Relaxed structures: P4/nmm BaHI(001) on C2/c Ta2O5(110)

5 cells of BaHI(001) on 3 of Ta2O5(110), with [110] along [1-10]; the film is strained by +2.9% and −3.8% in the plane and +1.1% along its normal. The learned potential PET-MAD placed the film on the substrate, for up to three pairs of terminations. DFT then relaxed up to 6 Å on each side of the interface, with the rest of the substrate held and the rest of the film rigid, and the same atoms of each slab alone.

The interface (30 Ba, 30 H, 30 I, 120 O and 48 Ta atoms), relaxed in r2SCAN+rVV10:
258
Lattice="-1.585 6.6548 0 -14.9476 -6.6548 0 0 0 53.76" pbc="T T F"
O -13.883 -0.141 6.558
O -8.372 -0.141 6.558
O -2.861 -0.141 6.558
O -12.857 -3.205 6.691
O -7.346 -3.205 6.691
O -3.42 3.45 6.691
Ta -12.804 -5.032 7.205
Ta -8.878 1.623 7.205
Ta -3.367 1.623 7.205
O -15.318 -2.729 7.612
O -9.807 -2.729 7.612
O -5.881 3.926 7.612
O -14.514 -5.247 7.711
O -10.588 1.407 7.711
O -5.077 1.407 7.711
Ta -13.658 -1.652 7.801
Ta -8.148 -1.652 7.801
Ta -4.222 5.003 7.801
O -11.61 -4.892 8.568
O -12.096 -1.028 8.648
O -6.585 -1.028 8.648
O -7.684 1.763 8.568
O -2.173 1.763 8.568
O -2.66 5.627 8.648
Ta -15.474 -3.965 9.034
Ta -9.963 -3.965 9.034
Ta -6.038 2.69 9.034
O -14.812 -0.696 9.124
O -9.301 -0.696 9.124
O -3.79 -0.696 9.124
O -13.653 -3.132 9.46
O -8.142 -3.132 9.46
O -4.216 3.523 9.46
O -10.936 -2.797 10.194
Ta -16.37 -0.648 10.169
Ta -10.859 -0.648 10.169
Ta -5.348 -0.648 10.169
O -7.01 3.858 10.194
O -1.499 3.858 10.194
O -15.063 -5.469 10.272
O -11.137 1.186 10.272
O -5.626 1.186 10.272
O -12.386 -5.09 11.192
Ta -12.751 -3.217 11.238
Ta -7.24 -3.217 11.238
O -8.46 1.565 11.192
O -2.949 1.565 11.192
Ta -3.314 3.437 11.238
O -12.643 -1.109 11.29
O -7.132 -1.109 11.29
O -3.206 5.546 11.29
O -15.412 -0.868 11.97
O -9.901 -0.868 11.97
O -4.391 -0.868 11.97
O -14.288 -3.242 12.23
O -8.778 -3.242 12.23
O -4.852 3.413 12.23
Ta -13.624 0.199 12.456
Ta -8.113 0.199 12.456
Ta -2.602 0.199 12.456
O -11.533 -3.044 12.739
O -7.607 3.611 12.739
O -2.096 3.611 12.739
O -12.095 0.906 13.208
O -6.585 0.906 13.208
O -1.074 0.906 13.208
Ta -15.515 -2.336 13.492
Ta -10.004 -2.336 13.492
Ta -6.078 4.319 13.492
O -13.266 -5.55 13.717
O -9.34 1.105 13.717
O -3.829 1.105 13.717
O -13.727 -1.27 13.977
O -8.216 -1.27 13.977
O -4.29 5.385 13.977
O -10.972 -1.017 14.625
O -5.461 -1.017 14.625
O -1.535 5.638 14.625
Ta -14.795 -5.561 14.75
Ta -10.869 1.094 14.75
Ta -5.358 1.094 14.75
O -15.155 -3.684 14.799
O -9.644 -3.684 14.799
O -5.718 2.971 14.799
O -12.399 -3.35 15.656
Ta -12.76 -1.473 15.705
Ta -7.249 -1.473 15.705
O -8.474 3.305 15.656
O -2.963 3.305 15.656
Ta -3.323 5.182 15.705
O -12.657 0.638 15.829
O -7.146 0.638 15.829
O -1.635 0.638 15.829
O -13.827 -5.764 16.477
O -9.901 0.891 16.477
O -4.391 0.891 16.477
O -14.288 -1.484 16.737
O -8.778 -1.484 16.737
O -4.852 5.171 16.737
Ta -12.039 -4.697 16.963
Ta -8.113 1.957 16.963
Ta -2.603 1.957 16.963
O -11.533 -1.285 17.246
O -6.022 -1.285 17.246
O -2.096 5.37 17.246
O -10.51 -3.99 17.715
O -6.585 2.665 17.715
O -1.074 2.665 17.715
Ta -15.515 -0.578 17.999
Ta -10.004 -0.578 17.999
Ta -4.493 -0.578 17.999
O -13.266 -3.792 18.224
O -9.34 2.863 18.224
O -3.829 2.863 18.224
O -13.727 0.489 18.484
O -8.216 0.489 18.484
O -2.705 0.489 18.484
O -14.916 -5.923 19.149
Ta -14.794 -3.808 19.233
Ta -9.297 -3.798 19.224
O -10.978 0.736 19.153
O -5.464 0.741 19.155
Ta -5.367 2.851 19.218
O -15.166 -1.935 19.285
O -9.663 -1.927 19.292
O -5.725 4.726 19.281
O -6.972 -1.565 20.194
O -3.038 5.066 20.173
O -11.09 -4.228 20.299
O -12.463 -1.595 20.263
Ta -12.734 0.241 20.263
Ta -7.252 0.271 20.256
Ta -1.735 0.25 20.259
O -7.179 2.435 20.255
O -1.655 2.412 20.282
O -13.875 -3.947 20.98
O -9.966 2.756 20.983
O -4.45 2.752 20.989
O -14.293 0.273 21.298
O -8.797 0.335 21.297
O -3.293 0.329 21.329
Ta -8.158 3.58 21.426
Ta -2.627 3.584 21.431
Ta -12.086 -3.122 21.495
O -11.52 0.615 21.785
O -0.497 0.55 21.757
O -6.028 0.664 21.776
O -4.925 -2.151 21.926
O -15.945 -2.185 22.011
O -10.484 -2.195 22.106
Ta -13.883 -5.519 22.631
Ta -9.964 1.257 22.632
Ta -4.471 1.288 22.613
O -3.634 4.883 22.726
O -7.586 -1.814 22.777
O -12.242 -4.388 22.892
O -13.148 -1.908 22.884
O -8.288 2.357 22.857
O -2.795 2.366 22.877
Ta -5.319 4.678 23.291
Ta -9.23 -2.045 23.436
Ta -14.822 -2.161 23.451
O -14.745 -4.073 23.66
O -9.153 -3.937 23.781
O -5.232 2.833 23.75
O -9.734 -0.173 23.895
O -4.347 -0.197 23.873
O -15.309 -0.29 23.96
I -2.408 -0.675 26.306
I -12.697 0.848 26.316
I -15.105 -2.914 26.39
I -8.745 -1.907 26.392
I -6.502 2.125 26.534
Ba -15.844 0.244 27.544
Ba -3.304 2.803 27.637
Ba -11.92 -2.466 27.723
Ba -5.602 -1.169 27.728
Ba -9.608 1.466 27.669
H -1.285 1.542 28.906
H -13.157 -4.433 28.969
H -9.955 -3.792 29.018
H -13.913 -1.135 29.006
H -10.725 -0.527 29.023
H -7.634 0.088 29.02
H -4.399 0.806 29.004
H -8.452 3.521 29.023
H -5.215 4.157 29.021
H -2.074 4.834 28.98
Ba -2.448 -0.503 30.311
Ba -12.731 0.849 30.294
Ba -6.434 2.151 30.28
Ba -15.093 -3.121 30.351
Ba -8.776 -1.839 30.41
I -11.926 -2.488 31.645
I -5.63 -1.157 31.645
I -15.867 0.174 31.645
I -9.57 1.505 31.645
I -3.274 2.836 31.645
I -15.075 -3.154 34.087
I -8.779 -1.823 34.087
I -2.483 -0.492 34.087
I -12.72 0.839 34.087
I -6.423 2.17 34.087
Ba -11.927 -2.489 35.415
Ba -5.631 -1.158 35.415
Ba -15.868 0.173 35.415
Ba -9.572 1.504 35.415
Ba -3.276 2.835 35.415
H -13.106 -4.483 36.757
H -9.958 -3.82 36.76
H -13.899 -1.158 36.76
H -10.75 -0.49 36.757
H -7.603 0.173 36.76
H -4.454 0.841 36.757
H -1.307 1.504 36.76
H -8.395 3.503 36.757
H -5.247 4.166 36.76
H -2.099 4.834 36.757
Ba -15.075 -3.154 38.102
Ba -8.779 -1.823 38.102
Ba -2.483 -0.492 38.102
Ba -12.72 0.839 38.102
Ba -6.423 2.17 38.102
I -11.926 -2.488 39.429
I -5.63 -1.157 39.429
I -15.867 0.174 39.429
I -9.57 1.505 39.429
I -3.274 2.836 39.429
I -15.075 -3.154 41.871
I -8.779 -1.823 41.871
I -2.483 -0.492 41.871
I -12.72 0.839 41.871
I -6.423 2.17 41.871
Ba -11.929 -2.486 43.164
Ba -5.633 -1.155 43.164
Ba -15.87 0.176 43.164
Ba -9.574 1.507 43.164
Ba -3.278 2.838 43.164
H -13.112 -4.481 44.5
H -9.956 -3.819 44.5
H -13.897 -1.157 44.5
H -10.756 -0.489 44.5
H -7.601 0.174 44.5
H -4.46 0.842 44.5
H -1.305 1.505 44.5
H -8.401 3.504 44.5
H -5.245 4.167 44.5
H -2.105 4.835 44.5
Ba -15.074 -3.151 45.811
Ba -8.778 -1.82 45.811
Ba -2.482 -0.489 45.811
Ba -12.719 0.842 45.811
Ba -6.423 2.173 45.811
I -11.924 -2.485 47.252
I -5.628 -1.154 47.252
I -15.865 0.177 47.252
I -9.569 1.508 47.252
I -3.273 2.839 47.252

The strained slab of P4/nmm BaHI(001) alone (30 Ba, 30 H and 30 I atoms), relaxed in r2SCAN+rVV10:
90
Lattice="-1.585 6.6548 0 -14.9476 -6.6548 0 0 0 34.56" pbc="T T F"
I -15.053 -3.15 6.8
I -8.756 -1.818 6.8
I -2.461 -0.488 6.802
I -12.697 0.843 6.801
I -6.401 2.174 6.806
Ba -11.905 -2.483 8.203
Ba -5.609 -1.152 8.207
Ba -15.846 0.178 8.205
Ba -9.551 1.51 8.206
Ba -3.252 2.84 8.206
H -13.082 -4.481 9.526
H -9.937 -3.816 9.523
H -13.876 -1.153 9.523
H -10.728 -0.488 9.526
H -7.581 0.177 9.525
H -4.429 0.842 9.528
H -1.284 1.509 9.524
H -8.372 3.505 9.528
H -5.224 4.171 9.526
H -2.074 4.836 9.527
Ba -15.052 -3.15 10.845
Ba -8.757 -1.819 10.845
Ba -2.46 -0.489 10.846
Ba -12.697 0.842 10.845
Ba -6.401 2.174 10.842
I -11.904 -2.487 12.161
I -5.608 -1.156 12.161
I -15.844 0.175 12.161
I -9.548 1.506 12.161
I -3.252 2.837 12.161
I -15.053 -3.153 14.602
I -8.757 -1.822 14.602
I -2.461 -0.491 14.602
I -12.697 0.84 14.602
I -6.401 2.171 14.602
Ba -11.905 -2.487 15.93
Ba -5.609 -1.156 15.93
Ba -15.845 0.175 15.93
Ba -9.549 1.506 15.93
Ba -3.253 2.837 15.93
H -13.083 -4.481 17.273
H -9.936 -3.818 17.275
H -13.877 -1.156 17.275
H -10.728 -0.488 17.273
H -7.58 0.175 17.275
H -4.432 0.843 17.273
H -1.284 1.506 17.275
H -8.372 3.505 17.273
H -5.225 4.168 17.275
H -2.076 4.836 17.273
Ba -15.053 -3.152 18.617
Ba -8.757 -1.821 18.617
Ba -2.461 -0.491 18.617
Ba -12.697 0.84 18.617
Ba -6.401 2.171 18.617
I -11.904 -2.487 19.945
I -5.608 -1.156 19.945
I -15.844 0.175 19.945
I -9.548 1.506 19.945
I -3.252 2.837 19.945
I -15.053 -3.153 22.387
I -8.757 -1.822 22.387
I -2.461 -0.491 22.387
I -12.697 0.84 22.387
I -6.401 2.171 22.387
Ba -11.907 -2.484 23.679
Ba -5.611 -1.153 23.679
Ba -15.848 0.178 23.679
Ba -9.552 1.509 23.679
Ba -3.255 2.84 23.679
H -13.09 -4.48 25.015
H -9.934 -3.818 25.016
H -13.874 -1.156 25.016
H -10.734 -0.487 25.015
H -7.578 0.175 25.016
H -4.438 0.844 25.015
H -1.282 1.506 25.016
H -8.378 3.506 25.015
H -5.223 4.168 25.016
H -2.083 4.837 25.015
Ba -15.052 -3.149 26.327
Ba -8.756 -1.819 26.327
Ba -2.46 -0.488 26.327
Ba -12.696 0.844 26.327
Ba -6.4 2.174 26.327
I -11.902 -2.483 27.768
I -5.606 -1.152 27.768
I -15.842 0.179 27.768
I -9.546 1.51 27.768
I -3.25 2.841 27.768
